Relaxed structures from a DFT study of these cases:
- a 2-atom Cu cluster on Al(111)
- a single Cu adatom on Al(111)
- a 3-atom Cu cluster on Al(111)
- a 4-atom Cu cluster on Al(111)
- a 5-atom Cu cluster on Al(111)
- a 6-atom Cu cluster on Al(111)

They can include metastable forms and reference structures, such as a clean host or a free molecule. Learned potentials proposed many of the starting structures, and made any amorphous part.

A slab (Al64Cu5), relaxed in r2SCAN+rVV10 with the first 32 atoms held:
69
Lattice="11.284 0 0 5.642 9.7722 0 0 0 25.4" pbc="T T F"
Al 1.41 0.814 2
Al 4.232 0.814 2
Al 7.052 0.814 2
Al 9.874 0.814 2
Al 2.821 3.257 2
Al 5.642 3.257 2
Al 8.463 3.257 2
Al 11.284 3.257 2
Al 4.232 5.7 2
Al 7.052 5.7 2
Al 9.874 5.7 2
Al 12.694 5.7 2
Al 5.642 8.143 2
Al 8.463 8.143 2
Al 11.284 8.143 2
Al 14.105 8.143 2
Al 2.821 1.629 4.303
Al 5.642 1.629 4.303
Al 8.463 1.629 4.303
Al 11.284 1.629 4.303
Al 4.232 4.072 4.303
Al 7.052 4.072 4.303
Al 9.874 4.072 4.303
Al 12.694 4.072 4.303
Al 5.642 6.515 4.303
Al 8.463 6.515 4.303
Al 11.284 6.515 4.303
Al 14.105 6.515 4.303
Al 7.052 8.958 4.303
Al 9.874 8.958 4.303
Al 12.694 8.958 4.303
Al 15.516 8.958 4.303
Al 4.226 2.464 6.59
Al 7.056 2.451 6.552
Al 9.884 2.465 6.591
Al 12.697 2.496 6.594
Al 5.638 4.884 6.562
Al 8.473 4.884 6.563
Al 11.294 4.898 6.601
Al 14.102 4.898 6.6
Al 7.056 7.308 6.558
Al 9.901 7.329 6.612
Al 12.697 7.346 6.647
Al 15.493 7.329 6.613
Al 8.508 9.751 6.57
Al 11.29 9.764 6.606
Al 14.104 9.764 6.606
Al 16.886 9.751 6.571
Al 1.415 0.791 8.668
Al 7.057 0.85 8.889
Al 4.315 0.914 8.88
Al 9.799 0.914 8.882
Al 5.662 3.284 8.869
Al 8.452 3.284 8.87
Al 7.056 5.632 8.862
Al 4.228 5.679 8.904
Al 9.887 5.676 8.904
Al 12.7 5.73 8.932
Al 5.672 7.998 8.87
Al 8.444 7.996 8.871
Al 2.821 3.31 8.997
Al 11.294 3.309 8.998
Al 11.291 8.157 9.051
Al 14.108 8.159 9.056
Cu 2.658 1.449 10.638
Cu 11.458 1.447 10.638
Cu 7.059 9.088 10.665
Cu 9.556 9.113 10.651
Cu 15.845 9.111 10.652

A slab (Al64Cu5), relaxed in r2SCAN+rVV10 with the first 32 atoms held:
69
Lattice="11.284 0 0 5.642 9.7722 0 0 0 25.4" pbc="T T F"
Al 1.41 0.814 2
Al 4.232 0.814 2
Al 7.052 0.814 2
Al 9.874 0.814 2
Al 2.821 3.257 2
Al 5.642 3.257 2
Al 8.463 3.257 2
Al 11.284 3.257 2
Al 4.232 5.7 2
Al 7.052 5.7 2
Al 9.874 5.7 2
Al 12.694 5.7 2
Al 5.642 8.143 2
Al 8.463 8.143 2
Al 11.284 8.143 2
Al 14.105 8.143 2
Al 2.821 1.629 4.303
Al 5.642 1.629 4.303
Al 8.463 1.629 4.303
Al 11.284 1.629 4.303
Al 4.232 4.072 4.303
Al 7.052 4.072 4.303
Al 9.874 4.072 4.303
Al 12.694 4.072 4.303
Al 5.642 6.515 4.303
Al 8.463 6.515 4.303
Al 11.284 6.515 4.303
Al 14.105 6.515 4.303
Al 7.052 8.958 4.303
Al 9.874 8.958 4.303
Al 12.694 8.958 4.303
Al 15.516 8.958 4.303
Al 1.452 2.422 6.533
Al 5.651 0 6.577
Al 4.264 2.437 6.569
Al 7.064 2.448 6.605
Al 9.842 2.431 6.556
Al 2.827 4.895 6.621
Al 5.636 4.898 6.609
Al 8.47 4.888 6.639
Al 11.282 4.926 6.556
Al 4.241 7.329 6.64
Al 7.044 7.335 6.609
Al 9.881 7.324 6.605
Al 12.695 7.348 6.576
Al 5.642 9.769 6.622
Al 8.489 9.753 6.57
Al 14.093 9.77 6.575
Al 11.305 3.251 8.643
Al 1.554 0.769 8.858
Al 4.293 0.788 8.886
Al 7.018 0.819 8.901
Al 9.748 0.805 8.872
Al 2.936 3.169 8.855
Al 5.676 3.261 8.913
Al 7.022 5.726 8.926
Al 12.648 5.826 8.871
Al 8.485 8.124 8.911
Al 11.272 8.185 8.902
Al 14.072 8.172 8.908
Al 8.414 3.287 9
Al 4.218 5.714 9.035
Al 9.832 5.741 9
Al 5.632 8.164 9.037
Cu 11.316 0.367 10.639
Cu 10.12 2.51 10.618
Cu 12.586 2.514 10.637
Cu 11.359 4.652 10.617
Cu 13.813 4.688 10.637

A slab (Al64Cu5), relaxed in r2SCAN+rVV10 with the first 32 atoms held:
69
Lattice="11.284 0 0 5.642 9.7722 0 0 0 25.4" pbc="T T F"
Al 1.41 0.814 2
Al 4.232 0.814 2
Al 7.052 0.814 2
Al 9.874 0.814 2
Al 2.821 3.257 2
Al 5.642 3.257 2
Al 8.463 3.257 2
Al 11.284 3.257 2
Al 4.232 5.7 2
Al 7.052 5.7 2
Al 9.874 5.7 2
Al 12.694 5.7 2
Al 5.642 8.143 2
Al 8.463 8.143 2
Al 11.284 8.143 2
Al 14.105 8.143 2
Al 2.821 1.629 4.303
Al 5.642 1.629 4.303
Al 8.463 1.629 4.303
Al 11.284 1.629 4.303
Al 4.232 4.072 4.303
Al 7.052 4.072 4.303
Al 9.874 4.072 4.303
Al 12.694 4.072 4.303
Al 5.642 6.515 4.303
Al 8.463 6.515 4.303
Al 11.284 6.515 4.303
Al 14.105 6.515 4.303
Al 7.052 8.958 4.303
Al 9.874 8.958 4.303
Al 12.694 8.958 4.303
Al 15.516 8.958 4.303
Al 2.823 0.006 6.616
Al 1.422 2.44 6.636
Al 7.021 2.424 6.579
Al 4.25 2.451 6.616
Al 9.913 2.466 6.551
Al 2.84 4.898 6.585
Al 5.66 4.879 6.616
Al 8.479 4.938 6.572
Al 11.286 4.898 6.635
Al 7.062 7.335 6.597
Al 9.88 7.328 6.616
Al 12.71 7.342 6.616
Al 15.517 7.349 6.615
Al 5.695 9.761 6.572
Al 11.277 9.769 6.594
Al 14.073 9.755 6.579
Al 9.918 0.781 8.687
Al 8.457 3.312 8.686
Al 4.197 0.805 8.919
Al 6.965 0.765 8.939
Al 2.886 3.285 8.919
Al 4.269 5.723 8.915
Al 7.076 5.721 8.931
Al 12.751 5.744 8.919
Al 8.462 8.143 8.919
Al 11.258 8.12 8.92
Al 5.672 8.153 8.93
Al 5.654 3.265 9.04
Al 11.414 3.333 8.983
Al 14.117 8.152 9.041
Al 1.433 0.823 9.06
Al 9.892 5.716 9.059
Cu 8.663 0.303 10.658
Cu 10.941 1.616 10.676
Cu 7.412 2.469 10.658
Cu 9.69 3.785 10.675
Cu 9.17 2.039 12.213

A slab (Al64Cu5), relaxed in r2SCAN+rVV10 with the first 32 atoms held:
69
Lattice="11.284 0 0 5.642 9.7722 0 0 0 25.4" pbc="T T F"
Al 1.41 0.814 2
Al 4.232 0.814 2
Al 7.052 0.814 2
Al 9.874 0.814 2
Al 2.821 3.257 2
Al 5.642 3.257 2
Al 8.463 3.257 2
Al 11.284 3.257 2
Al 4.232 5.7 2
Al 7.052 5.7 2
Al 9.874 5.7 2
Al 12.694 5.7 2
Al 5.642 8.143 2
Al 8.463 8.143 2
Al 11.284 8.143 2
Al 14.105 8.143 2
Al 2.821 1.629 4.303
Al 5.642 1.629 4.303
Al 8.463 1.629 4.303
Al 11.284 1.629 4.303
Al 4.232 4.072 4.303
Al 7.052 4.072 4.303
Al 9.874 4.072 4.303
Al 12.694 4.072 4.303
Al 5.642 6.515 4.303
Al 8.463 6.515 4.303
Al 11.284 6.515 4.303
Al 14.105 6.515 4.303
Al 7.052 8.958 4.303
Al 9.874 8.958 4.303
Al 12.694 8.958 4.303
Al 15.516 8.958 4.303
Al 2.828 0.019 6.587
Al 5.657 0.003 6.563
Al 11.283 0.052 6.59
Al 4.235 2.447 6.565
Al 7.065 2.438 6.562
Al 9.878 2.439 6.604
Al 12.691 2.461 6.583
Al 5.635 4.877 6.585
Al 8.488 4.889 6.61
Al 11.267 4.9 6.618
Al 14.094 4.887 6.584
Al 7.098 7.307 6.574
Al 9.885 7.315 6.612
Al 12.705 7.336 6.604
Al 15.475 7.311 6.588
Al 14.13 9.767 6.636
Al 5.658 8.14 8.67
Al 7.066 0.818 8.886
Al 1.434 0.922 8.922
Al 4.267 0.854 8.871
Al 5.635 3.222 8.869
Al 8.473 3.216 8.91
Al 2.816 3.27 8.886
Al 11.26 3.297 8.915
Al 4.158 5.643 8.922
Al 7.05 5.554 8.878
Al 12.656 5.713 8.918
Al 8.592 8.235 8.88
Al 11.328 8.169 8.912
Al 9.892 0.824 9.048
Al 14.109 8.139 9.045
Al 9.841 5.726 9.097
Cu 5.635 6.582 10.568
Cu 6.99 8.945 10.567
Cu 8.08 6.746 10.744
Cu 15.835 8.775 10.75
Cu 6.314 7.762 12.426

A slab (Al64Cu5), relaxed in RPBE with the first 32 atoms held:
69
Lattice="11.4993 0 0 5.7497 9.9587 0 0 0 25.8846" pbc="T T F"
Al 1.437 0.83 2.038
Al 4.313 0.83 2.038
Al 7.187 0.83 2.038
Al 10.062 0.83 2.038
Al 2.875 3.319 2.038
Al 5.75 3.319 2.038
Al 8.624 3.319 2.038
Al 11.499 3.319 2.038
Al 4.313 5.809 2.038
Al 7.187 5.809 2.038
Al 10.062 5.809 2.038
Al 12.936 5.809 2.038
Al 5.75 8.298 2.038
Al 8.625 8.298 2.038
Al 11.499 8.298 2.038
Al 14.374 8.298 2.038
Al 2.875 1.66 4.385
Al 5.75 1.66 4.385
Al 8.625 1.66 4.385
Al 11.499 1.66 4.385
Al 4.313 4.15 4.385
Al 7.187 4.15 4.385
Al 10.062 4.15 4.385
Al 12.936 4.15 4.385
Al 5.75 6.639 4.385
Al 8.625 6.639 4.385
Al 11.499 6.639 4.385
Al 14.374 6.639 4.385
Al 7.187 9.129 4.385
Al 10.062 9.129 4.385
Al 12.936 9.129 4.385
Al 15.812 9.129 4.385
Al 4.302 2.507 6.699
Al 7.187 2.492 6.654
Al 10.072 2.506 6.699
Al 12.937 2.541 6.712
Al 5.742 4.975 6.658
Al 8.632 4.975 6.658
Al 11.507 4.991 6.699
Al 14.366 4.991 6.699
Al 7.187 7.454 6.669
Al 10.09 7.474 6.723
Al 15.783 7.474 6.723
Al 8.668 9.936 6.689
Al 11.502 9.946 6.719
Al 14.371 9.946 6.719
Al 17.205 9.936 6.69
Al 12.937 7.492 6.756
Al 1.437 0.804 8.815
Al 4.407 0.934 9.038
Al 7.187 0.863 9.026
Al 9.967 0.933 9.038
Al 5.768 3.346 8.998
Al 8.606 3.346 8.998
Al 7.187 5.734 8.982
Al 4.303 5.784 9.027
Al 10.071 5.784 9.027
Al 5.77 8.138 9.032
Al 8.604 8.137 9.033
Al 2.872 3.384 9.149
Al 11.503 3.383 9.15
Al 12.937 5.84 9.066
Al 11.514 8.305 9.22
Al 14.358 8.305 9.221
Cu 2.721 1.491 10.828
Cu 11.653 1.491 10.828
Cu 7.187 9.252 10.863
Cu 9.764 9.272 10.855
Cu 16.108 9.271 10.855

A slab (Al64Cu5), relaxed in PBEsol with the first 32 atoms held:
69
Lattice="11.3542 0 0 5.6771 9.833 0 0 0 25.558" pbc="T T F"
Al 1.419 0.819 2.012
Al 4.258 0.819 2.012
Al 7.096 0.819 2.012
Al 9.935 0.819 2.012
Al 2.838 3.277 2.012
Al 5.677 3.277 2.012
Al 8.516 3.277 2.012
Al 11.354 3.277 2.012
Al 4.258 5.735 2.012
Al 7.096 5.735 2.012
Al 9.935 5.735 2.012
Al 12.773 5.735 2.012
Al 5.677 8.194 2.012
Al 8.516 8.194 2.012
Al 11.354 8.194 2.012
Al 14.193 8.194 2.012
Al 2.838 1.639 4.33
Al 5.677 1.639 4.33
Al 8.516 1.639 4.33
Al 11.354 1.639 4.33
Al 4.258 4.097 4.33
Al 7.096 4.097 4.33
Al 9.935 4.097 4.33
Al 12.773 4.097 4.33
Al 5.677 6.556 4.33
Al 8.516 6.556 4.33
Al 11.354 6.556 4.33
Al 14.193 6.556 4.33
Al 7.096 9.014 4.33
Al 9.935 9.014 4.33
Al 12.773 9.014 4.33
Al 15.613 9.014 4.33
Al 4.247 2.48 6.621
Al 7.096 2.461 6.582
Al 9.945 2.48 6.621
Al 12.773 2.518 6.629
Al 5.668 4.912 6.586
Al 8.523 4.912 6.586
Al 11.362 4.931 6.63
Al 14.184 4.931 6.63
Al 7.096 7.354 6.585
Al 9.967 7.377 6.648
Al 15.578 7.377 6.648
Al 8.565 9.808 6.598
Al 11.36 9.82 6.648
Al 14.185 9.82 6.647
Al 16.981 9.808 6.598
Al 12.773 7.4 6.693
Al 1.418 0.787 8.678
Al 4.35 0.935 8.925
Al 7.095 0.854 8.94
Al 9.84 0.935 8.925
Al 5.693 3.307 8.902
Al 8.498 3.307 8.902
Al 4.246 5.711 8.938
Al 7.095 5.657 8.889
Al 9.944 5.711 8.938
Al 5.702 8.023 8.911
Al 8.488 8.023 8.911
Al 12.772 5.772 8.976
Al 2.83 3.342 9.058
Al 11.36 3.341 9.058
Al 11.359 8.21 9.144
Al 14.185 8.21 9.143
Cu 2.658 1.452 10.645
Cu 11.532 1.451 10.645
Cu 7.095 9.147 10.67
Cu 9.589 9.179 10.67
Cu 15.954 9.179 10.67

A slab (Al64Cu5), relaxed in RPBE with the first 32 atoms held:
69
Lattice="11.4993 0 0 5.7497 9.9587 0 0 0 25.8846" pbc="T T F"
Al 1.437 0.83 2.038
Al 4.313 0.83 2.038
Al 7.187 0.83 2.038
Al 10.062 0.83 2.038
Al 2.875 3.319 2.038
Al 5.75 3.319 2.038
Al 8.624 3.319 2.038
Al 11.499 3.319 2.038
Al 4.313 5.809 2.038
Al 7.187 5.809 2.038
Al 10.062 5.809 2.038
Al 12.936 5.809 2.038
Al 5.75 8.298 2.038
Al 8.625 8.298 2.038
Al 11.499 8.298 2.038
Al 14.374 8.298 2.038
Al 2.875 1.66 4.385
Al 5.75 1.66 4.385
Al 8.625 1.66 4.385
Al 11.499 1.66 4.385
Al 4.313 4.15 4.385
Al 7.187 4.15 4.385
Al 10.062 4.15 4.385
Al 12.936 4.15 4.385
Al 5.75 6.639 4.385
Al 8.625 6.639 4.385
Al 11.499 6.639 4.385
Al 14.374 6.639 4.385
Al 7.187 9.129 4.385
Al 10.062 9.129 4.385
Al 12.936 9.129 4.385
Al 15.812 9.129 4.385
Al 2.872 0.005 6.715
Al 1.443 2.484 6.749
Al 4.33 2.497 6.713
Al 7.15 2.466 6.708
Al 10.1 2.512 6.676
Al 2.892 4.989 6.682
Al 5.762 4.967 6.717
Al 8.643 5.03 6.688
Al 11.497 4.988 6.749
Al 7.195 7.474 6.689
Al 10.064 7.465 6.716
Al 12.952 7.481 6.713
Al 15.807 7.486 6.717
Al 14.335 9.938 6.708
Al 5.803 9.95 6.688
Al 11.492 9.954 6.696
Al 10.105 0.794 8.856
Al 8.615 3.375 8.856
Al 4.276 0.821 9.045
Al 2.947 3.348 9.046
Al 4.346 5.83 9.048
Al 12.997 5.858 9.046
Al 11.473 8.273 9.045
Al 7.076 0.766 9.111
Al 11.659 3.412 9.146
Al 7.208 5.835 9.051
Al 5.782 8.305 9.051
Al 8.63 8.303 9.056
Al 1.472 0.832 9.22
Al 5.756 3.332 9.196
Al 10.08 5.839 9.219
Al 14.387 8.299 9.197
Cu 8.809 0.279 10.865
Cu 11.196 1.656 10.874
Cu 7.519 2.511 10.865
Cu 9.907 3.89 10.873
Cu 9.357 2.085 12.45

A slab (Al64Cu5), relaxed in PBEsol with the first 32 atoms held:
69
Lattice="11.3542 0 0 5.6771 9.833 0 0 0 25.558" pbc="T T F"
Al 1.419 0.819 2.012
Al 4.258 0.819 2.012
Al 7.096 0.819 2.012
Al 9.935 0.819 2.012
Al 2.838 3.277 2.012
Al 5.677 3.277 2.012
Al 8.516 3.277 2.012
Al 11.354 3.277 2.012
Al 4.258 5.735 2.012
Al 7.096 5.735 2.012
Al 9.935 5.735 2.012
Al 12.773 5.735 2.012
Al 5.677 8.194 2.012
Al 8.516 8.194 2.012
Al 11.354 8.194 2.012
Al 14.193 8.194 2.012
Al 2.838 1.639 4.33
Al 5.677 1.639 4.33
Al 8.516 1.639 4.33
Al 11.354 1.639 4.33
Al 4.258 4.097 4.33
Al 7.096 4.097 4.33
Al 9.935 4.097 4.33
Al 12.773 4.097 4.33
Al 5.677 6.556 4.33
Al 8.516 6.556 4.33
Al 11.354 6.556 4.33
Al 14.193 6.556 4.33
Al 7.096 9.014 4.33
Al 9.935 9.014 4.33
Al 12.773 9.014 4.33
Al 15.613 9.014 4.33
Al 2.838 0.006 6.647
Al 7.058 2.435 6.611
Al 4.276 2.467 6.645
Al 9.977 2.483 6.578
Al 2.858 4.928 6.613
Al 5.693 4.907 6.648
Al 8.532 4.974 6.601
Al 7.104 7.379 6.626
Al 9.94 7.372 6.647
Al 12.79 7.387 6.645
Al 15.611 7.394 6.647
Al 5.735 9.819 6.601
Al 11.343 9.827 6.623
Al 14.154 9.811 6.611
Al 1.431 2.454 6.669
Al 11.356 4.929 6.669
Al 9.979 0.786 8.711
Al 8.509 3.332 8.711
Al 4.22 0.81 8.957
Al 6.991 0.76 8.985
Al 2.907 3.305 8.956
Al 11.502 3.364 9.029
Al 4.294 5.757 8.956
Al 7.121 5.754 8.974
Al 12.832 5.783 8.956
Al 5.705 8.206 8.973
Al 8.515 8.194 8.963
Al 11.327 8.167 8.957
Al 1.443 0.827 9.117
Al 5.688 3.285 9.094
Al 9.953 5.753 9.117
Al 14.204 8.201 9.094
Cu 8.716 0.312 10.675
Cu 11.005 1.632 10.692
Cu 7.465 2.479 10.675
Cu 9.754 3.8 10.692
Cu 9.229 2.052 12.213

A slab (Al64Cu6), relaxed in r2SCAN+rVV10 with the first 32 atoms held:
70
Lattice="11.284 0 0 5.642 9.7722 0 0 0 25.4" pbc="T T F"
Al 1.41 0.814 2
Al 4.232 0.814 2
Al 7.052 0.814 2
Al 9.874 0.814 2
Al 2.821 3.257 2
Al 5.642 3.257 2
Al 8.463 3.257 2
Al 11.284 3.257 2
Al 4.232 5.7 2
Al 7.052 5.7 2
Al 9.874 5.7 2
Al 12.694 5.7 2
Al 5.642 8.143 2
Al 8.463 8.143 2
Al 11.284 8.143 2
Al 14.105 8.143 2
Al 2.821 1.629 4.303
Al 5.642 1.629 4.303
Al 8.463 1.629 4.303
Al 11.284 1.629 4.303
Al 4.232 4.072 4.303
Al 7.052 4.072 4.303
Al 9.874 4.072 4.303
Al 12.694 4.072 4.303
Al 5.642 6.515 4.303
Al 8.463 6.515 4.303
Al 11.284 6.515 4.303
Al 14.105 6.515 4.303
Al 7.052 8.958 4.303
Al 9.874 8.958 4.303
Al 12.694 8.958 4.303
Al 15.516 8.958 4.303
Al 4.234 2.443 6.554
Al 1.422 2.45 6.563
Al 7.043 2.452 6.564
Al 9.875 2.492 6.578
Al 2.822 4.889 6.554
Al 5.646 4.889 6.555
Al 8.478 4.903 6.613
Al 11.273 4.903 6.613
Al 4.234 7.317 6.564
Al 7.075 7.334 6.613
Al 12.677 7.334 6.614
Al 5.685 9.749 6.578
Al 14.066 9.75 6.58
Al 8.472 9.755 6.613
Al 11.279 9.755 6.614
Al 9.875 7.33 6.693
Al 9.878 0.818 8.686
Al 4.235 0.834 8.901
Al 1.498 0.901 8.884
Al 6.972 0.903 8.886
Al 2.867 3.285 8.857
Al 5.601 3.285 8.859
Al 8.35 3.292 8.886
Al 11.402 3.291 8.884
Al 4.234 5.652 8.859
Al 7.04 5.694 8.902
Al 12.713 5.695 8.901
Al 5.615 8.03 8.886
Al 14.141 8.031 8.886
Al 9.877 5.697 9.076
Al 8.461 8.149 9.076
Al 11.294 8.15 9.084
Cu 8.633 1.538 10.68
Cu 11.125 1.538 10.681
Cu 9.878 3.681 10.674
Cu 6.715 9.159 10.674
Cu 13.042 9.16 10.675
Cu 15.521 9.152 10.68

A slab (Al64Cu6), relaxed in r2SCAN+rVV10 with the first 32 atoms held:
70
Lattice="11.284 0 0 5.642 9.7722 0 0 0 25.4" pbc="T T F"
Al 1.41 0.814 2
Al 4.232 0.814 2
Al 7.052 0.814 2
Al 9.874 0.814 2
Al 2.821 3.257 2
Al 5.642 3.257 2
Al 8.463 3.257 2
Al 11.284 3.257 2
Al 4.232 5.7 2
Al 7.052 5.7 2
Al 9.874 5.7 2
Al 12.694 5.7 2
Al 5.642 8.143 2
Al 8.463 8.143 2
Al 11.284 8.143 2
Al 14.105 8.143 2
Al 2.821 1.629 4.303
Al 5.642 1.629 4.303
Al 8.463 1.629 4.303
Al 11.284 1.629 4.303
Al 4.232 4.072 4.303
Al 7.052 4.072 4.303
Al 9.874 4.072 4.303
Al 12.694 4.072 4.303
Al 5.642 6.515 4.303
Al 8.463 6.515 4.303
Al 11.284 6.515 4.303
Al 14.105 6.515 4.303
Al 7.052 8.958 4.303
Al 9.874 8.958 4.303
Al 12.694 8.958 4.303
Al 15.516 8.958 4.303
Al 7.049 2.398 6.53
Al 2.82 0.008 6.609
Al 5.627 0 6.612
Al 8.474 0.001 6.616
Al 4.187 2.421 6.607
Al 9.91 2.417 6.606
Al 12.686 2.443 6.631
Al 2.814 4.874 6.594
Al 5.637 4.933 6.574
Al 8.49 4.912 6.552
Al 11.283 4.875 6.613
Al 4.242 7.337 6.614
Al 9.877 7.333 6.578
Al 12.696 7.325 6.551
Al 7.045 7.353 6.614
Al 5.636 9.761 6.648
Al 8.436 3.245 8.678
Al 5.65 3.272 8.682
Al 7.038 0.682 8.939
Al 1.402 0.808 8.935
Al 4.13 5.721 8.906
Al 7.2 5.742 8.865
Al 12.681 5.705 8.878
Al 9.938 5.752 8.946
Al 11.287 8.121 8.883
Al 14.093 8.118 8.893
Al 8.487 8.173 8.907
Al 4.212 0.81 9.04
Al 2.783 3.245 9.037
Al 11.285 3.26 9.039
Al 9.88 0.788 9.057
Al 5.647 8.133 9.071
Cu 9.513 4.024 10.634
Cu 5.786 1.886 10.668
Cu 8.268 1.896 10.674
Cu 4.529 4.018 10.666
Cu 7.02 4.038 10.709
Cu 5.71 6.164 10.671

A slab (Al64Cu6), relaxed in r2SCAN+rVV10 with the first 32 atoms held:
70
Lattice="11.284 0 0 5.642 9.7722 0 0 0 25.4" pbc="T T F"
Al 1.41 0.814 2
Al 4.232 0.814 2
Al 7.052 0.814 2
Al 9.874 0.814 2
Al 2.821 3.257 2
Al 5.642 3.257 2
Al 8.463 3.257 2
Al 11.284 3.257 2
Al 4.232 5.7 2
Al 7.052 5.7 2
Al 9.874 5.7 2
Al 12.694 5.7 2
Al 5.642 8.143 2
Al 8.463 8.143 2
Al 11.284 8.143 2
Al 14.105 8.143 2
Al 2.821 1.629 4.303
Al 5.642 1.629 4.303
Al 8.463 1.629 4.303
Al 11.284 1.629 4.303
Al 4.232 4.072 4.303
Al 7.052 4.072 4.303
Al 9.874 4.072 4.303
Al 12.694 4.072 4.303
Al 5.642 6.515 4.303
Al 8.463 6.515 4.303
Al 11.284 6.515 4.303
Al 14.105 6.515 4.303
Al 7.052 8.958 4.303
Al 9.874 8.958 4.303
Al 12.694 8.958 4.303
Al 15.516 8.958 4.303
Al 11.27 9.764 6.547
Al 8.469 0.001 6.611
Al 11.273 0.002 6.599
Al 7.056 2.449 6.613
Al 9.88 2.448 6.609
Al 1.431 2.459 6.605
Al 4.237 2.476 6.592
Al 5.652 4.891 6.599
Al 8.459 4.876 6.599
Al 11.308 4.897 6.606
Al 4.24 7.336 6.598
Al 7.046 7.326 6.599
Al 9.839 7.306 6.561
Al 12.724 7.318 6.593
Al 8.425 9.754 6.559
Al 2.82 4.886 6.666
Al 4.129 0.775 8.734
Al 11.197 8.075 8.739
Al 6.967 0.764 8.847
Al 1.404 0.829 8.91
Al 9.967 0.875 8.938
Al 8.561 3.309 8.938
Al 11.377 3.311 8.919
Al 5.702 3.351 8.94
Al 4.284 5.73 8.925
Al 7.079 5.729 8.916
Al 9.883 5.687 8.91
Al 14.215 8.147 8.935
Al 5.679 8.153 8.916
Al 8.405 8.111 8.964
Al 2.898 3.267 9.091
Al 12.741 5.761 9.092
Cu 9.989 9.032 10.611
Cu 8.458 0.132 10.674
Cu 4.672 1.998 10.68
Cu 7.17 2.365 10.675
Cu 12.535 7.922 10.68
Cu 6.228 0.331 11.441

A slab (Al64Cu6), relaxed in r2SCAN+rVV10 with the first 32 atoms held:
70
Lattice="11.284 0 0 5.642 9.7722 0 0 0 25.4" pbc="T T F"
Al 1.41 0.814 2
Al 4.232 0.814 2
Al 7.052 0.814 2
Al 9.874 0.814 2
Al 2.821 3.257 2
Al 5.642 3.257 2
Al 8.463 3.257 2
Al 11.284 3.257 2
Al 4.232 5.7 2
Al 7.052 5.7 2
Al 9.874 5.7 2
Al 12.694 5.7 2
Al 5.642 8.143 2
Al 8.463 8.143 2
Al 11.284 8.143 2
Al 14.105 8.143 2
Al 2.821 1.629 4.303
Al 5.642 1.629 4.303
Al 8.463 1.629 4.303
Al 11.284 1.629 4.303
Al 4.232 4.072 4.303
Al 7.052 4.072 4.303
Al 9.874 4.072 4.303
Al 12.694 4.072 4.303
Al 5.642 6.515 4.303
Al 8.463 6.515 4.303
Al 11.284 6.515 4.303
Al 14.105 6.515 4.303
Al 7.052 8.958 4.303
Al 9.874 8.958 4.303
Al 12.694 8.958 4.303
Al 15.516 8.958 4.303
Al 2.82 4.814 6.503
Al 15.463 7.327 6.501
Al 2.819 0.019 6.605
Al 8.472 -0.001 6.622
Al 11.302 0.076 6.587
Al 4.232 2.432 6.595
Al 7.053 2.455 6.59
Al 9.867 2.504 6.582
Al 5.683 4.883 6.576
Al 8.45 4.943 6.606
Al 11.259 4.908 6.586
Al 7.05 7.34 6.639
Al 9.882 7.347 6.624
Al 12.717 7.368 6.621
Al 11.319 9.762 6.597
Al 1.41 2.412 6.705
Cu 12.799 5.652 8.401
Al 5.403 8.217 8.649
Al 4.209 5.582 8.674
Al 7.069 0.711 8.929
Al 4.314 0.809 8.889
Al 9.739 1.016 8.895
Al 5.673 3.248 8.89
Al 8.348 3.405 8.889
Al 11.164 3.415 8.948
Al 8.539 8.294 8.922
Al 2.862 3.165 9.025
Al 9.748 5.788 8.971
Al 11.371 8.019 9.03
Al 6.948 5.927 9.28
Al 13.932 7.708 9.892
Al 1.009 0.956 10.045
Cu 14.12 5.259 10.595
Cu 4.868 6.779 10.633
Cu 6.83 8.245 10.578
Al 11.738 5.717 10.723
Cu 15.863 9.227 10.659
Cu 12.615 3.354 10.852

A slab (Al64Cu6), relaxed in RPBE with the first 32 atoms held:
70
Lattice="11.4993 0 0 5.7497 9.9587 0 0 0 25.8846" pbc="T T F"
Al 1.437 0.83 2.038
Al 4.313 0.83 2.038
Al 7.187 0.83 2.038
Al 10.062 0.83 2.038
Al 2.875 3.319 2.038
Al 5.75 3.319 2.038
Al 8.624 3.319 2.038
Al 11.499 3.319 2.038
Al 4.313 5.809 2.038
Al 7.187 5.809 2.038
Al 10.062 5.809 2.038
Al 12.936 5.809 2.038
Al 5.75 8.298 2.038
Al 8.625 8.298 2.038
Al 11.499 8.298 2.038
Al 14.374 8.298 2.038
Al 2.875 1.66 4.385
Al 5.75 1.66 4.385
Al 8.625 1.66 4.385
Al 11.499 1.66 4.385
Al 4.313 4.15 4.385
Al 7.187 4.15 4.385
Al 10.062 4.15 4.385
Al 12.936 4.15 4.385
Al 5.75 6.639 4.385
Al 8.625 6.639 4.385
Al 11.499 6.639 4.385
Al 14.374 6.639 4.385
Al 7.187 9.129 4.385
Al 10.062 9.129 4.385
Al 12.936 9.129 4.385
Al 15.812 9.129 4.385
Al 1.443 2.493 6.672
Al 4.312 2.484 6.652
Al 7.181 2.493 6.672
Al 10.062 2.539 6.701
Al 5.755 4.982 6.653
Al 8.643 4.998 6.725
Al 11.481 4.998 6.725
Al 14.369 4.982 6.652
Al 4.312 7.462 6.672
Al 7.212 7.476 6.725
Al 12.912 7.476 6.725
Al 5.792 9.934 6.701
Al 8.631 9.934 6.725
Al 11.493 9.933 6.725
Al 14.331 9.934 6.701
Al 10.062 7.469 6.808
Al 10.062 0.83 8.835
Al 4.312 0.846 9.032
Al 1.536 0.918 9.045
Al 7.088 0.918 9.046
Al 2.922 3.347 8.98
Al 5.702 3.347 8.98
Al 8.498 3.361 9.046
Al 11.624 3.361 9.045
Al 4.312 5.754 8.98
Al 7.173 5.801 9.032
Al 12.95 5.801 9.032
Al 5.722 8.169 9.046
Al 14.401 8.169 9.045
Al 10.062 5.817 9.251
Al 8.631 8.295 9.251
Al 11.492 8.295 9.252
Cu 8.776 1.572 10.877
Cu 11.347 1.572 10.877
Cu 10.062 3.783 10.881
Cu 6.869 9.312 10.881
Cu 13.254 9.312 10.881
Cu 15.811 9.304 10.877
